Relaxed structures from a DFT study of these cases:
- Ru in place of one Pt atom in the top plane of the Pt(111) surface
- Ru in place of one Pt atom 2.3 Å below the Pt(111) surface
- Ru in place of one Pt atom 4.6 Å below the Pt(111) surface

They can include metastable forms, forms that only their symmetry keeps from distorting, and reference structures, such as a clean host or a free molecule. Many lattices were held, and may come from another functional. Learned potentials proposed many of the starting structures, and made any amorphous part.

A slab (41 Pt and 1 Ru atoms), relaxed in rev-vdW-DF2 with the first 14 atoms held:
42
Lattice="7.3901 0 0 -3.695 6.4 0 0 0 24.9" pbc="T T F"
Pt 4.223 0.61 5.5
Pt -0.528 1.524 5.5
Pt 2.111 2.438 5.5
Pt 4.751 3.352 5.5
Pt 0 4.267 5.5
Pt 2.639 5.181 5.5
Pt -2.112 6.095 5.5
Pt 5.807 0.305 7.781
Pt 1.056 1.219 7.781
Pt 3.695 2.133 7.781
Pt -1.056 3.048 7.781
Pt 1.584 3.962 7.781
Pt 4.223 4.876 7.781
Pt -0.528 5.79 7.781
Pt 0.001 0.002 10.056
Pt 2.638 0.914 10.056
Pt 5.281 1.83 10.057
Pt 0.53 2.741 10.055
Pt 3.169 3.654 10.057
Pt -1.586 4.572 10.056
Pt 1.056 5.485 10.052
Pt 4.223 0.609 12.322
Pt -0.529 1.516 12.337
Pt 2.107 2.443 12.337
Pt 4.752 3.352 12.329
Pt 0.002 4.265 12.321
Pt 2.641 5.181 12.322
Pt -2.103 6.097 12.337
Pt 5.804 0.303 14.608
Pt 1.057 1.219 14.617
Pt 3.699 2.132 14.6
Pt -1.054 3.051 14.6
Pt 1.586 3.965 14.608
Pt 4.222 4.874 14.601
Pt -0.524 5.787 14.608
Ru 1.058 5.485 16.745
Pt 2.673 0.911 16.901
Pt 5.29 1.805 16.899
Pt 0.518 2.771 16.901
Pt 3.144 3.661 16.899
Pt -1.566 4.593 16.9
Pt 3.679 6.376 16.901

A slab (41 Pt and 1 Ru atoms), relaxed in rev-vdW-DF2 with the first 14 atoms held:
42
Lattice="7.3901 0 0 -3.695 6.4 0 0 0 24.9" pbc="T T F"
Pt 4.223 0.61 5.5
Pt -0.528 1.524 5.5
Pt 2.111 2.438 5.5
Pt 4.751 3.352 5.5
Pt 0 4.267 5.5
Pt 2.639 5.181 5.5
Pt -2.112 6.095 5.5
Pt 5.807 0.305 7.781
Pt 1.056 1.219 7.781
Pt 3.695 2.133 7.781
Pt -1.056 3.048 7.781
Pt 1.584 3.962 7.781
Pt 4.223 4.876 7.781
Pt -0.528 5.79 7.781
Pt 0.527 2.742 10.045
Pt 7.389 0 10.057
Pt 2.635 0.902 10.057
Pt 5.27 1.839 10.057
Pt 3.167 3.655 10.058
Pt -1.583 4.572 10.057
Pt 1.069 5.487 10.057
Pt 4.223 0.608 12.317
Pt -0.534 1.531 12.311
Pt 2.106 2.427 12.31
Pt 4.744 3.37 12.349
Pt 0.009 4.265 12.31
Pt 2.659 5.175 12.349
Pt -2.126 6.079 12.348
Pt 5.819 0.292 14.579
Pt 1.053 1.198 14.578
Pt 3.696 2.146 14.578
Pt -1.07 3.056 14.578
Pt 1.6 3.966 14.577
Ru 4.223 4.874 14.593
Pt -0.543 5.781 14.577
Pt 3.182 3.667 16.849
Pt -1.601 4.574 16.849
Pt 2.646 0.919 16.876
Pt 5.282 1.816 16.876
Pt 0.528 2.739 16.858
Pt 1.047 5.483 16.877
Pt 3.7 6.379 16.85

A slab (41 Pt and 1 Ru atoms), relaxed in rev-vdW-DF2 with the first 14 atoms held:
42
Lattice="7.3901 0 0 -3.695 6.4 0 0 0 24.9" pbc="T T F"
Pt 4.223 0.61 5.5
Pt -0.528 1.524 5.5
Pt 2.111 2.438 5.5
Pt 4.751 3.352 5.5
Pt 0 4.267 5.5
Pt 2.639 5.181 5.5
Pt -2.112 6.095 5.5
Pt 5.807 0.305 7.781
Pt 1.056 1.219 7.781
Pt 3.695 2.133 7.781
Pt -1.056 3.048 7.781
Pt 1.584 3.962 7.781
Pt 4.223 4.876 7.781
Pt -0.528 5.79 7.781
Pt 7.384 0.007 10.045
Pt 2.637 0.904 10.045
Pt 0.539 2.744 10.045
Pt 5.274 1.846 10.07
Pt 3.187 3.653 10.07
Pt -1.595 4.557 10.07
Pt 1.057 5.485 10.053
Pt 4.23 0.628 12.307
Pt -0.54 1.54 12.305
Pt 2.133 2.44 12.305
Ru 4.752 3.351 12.319
Pt -0.019 4.262 12.307
Pt 2.654 5.164 12.308
Pt -2.119 6.075 12.305
Pt 3.702 2.141 14.547
Pt -1.068 3.049 14.546
Pt 4.227 4.863 14.547
Pt 5.811 0.295 14.573
Pt 1.055 1.218 14.565
Pt 1.573 3.962 14.573
Pt -0.524 5.798 14.573
Pt 2.644 0.925 16.867
Pt 5.276 1.828 16.86
Pt 0.515 2.743 16.865
Pt 3.166 3.659 16.86
Pt -1.583 4.572 16.86
Pt 1.054 5.486 16.883
Pt -3.69 6.391 16.867
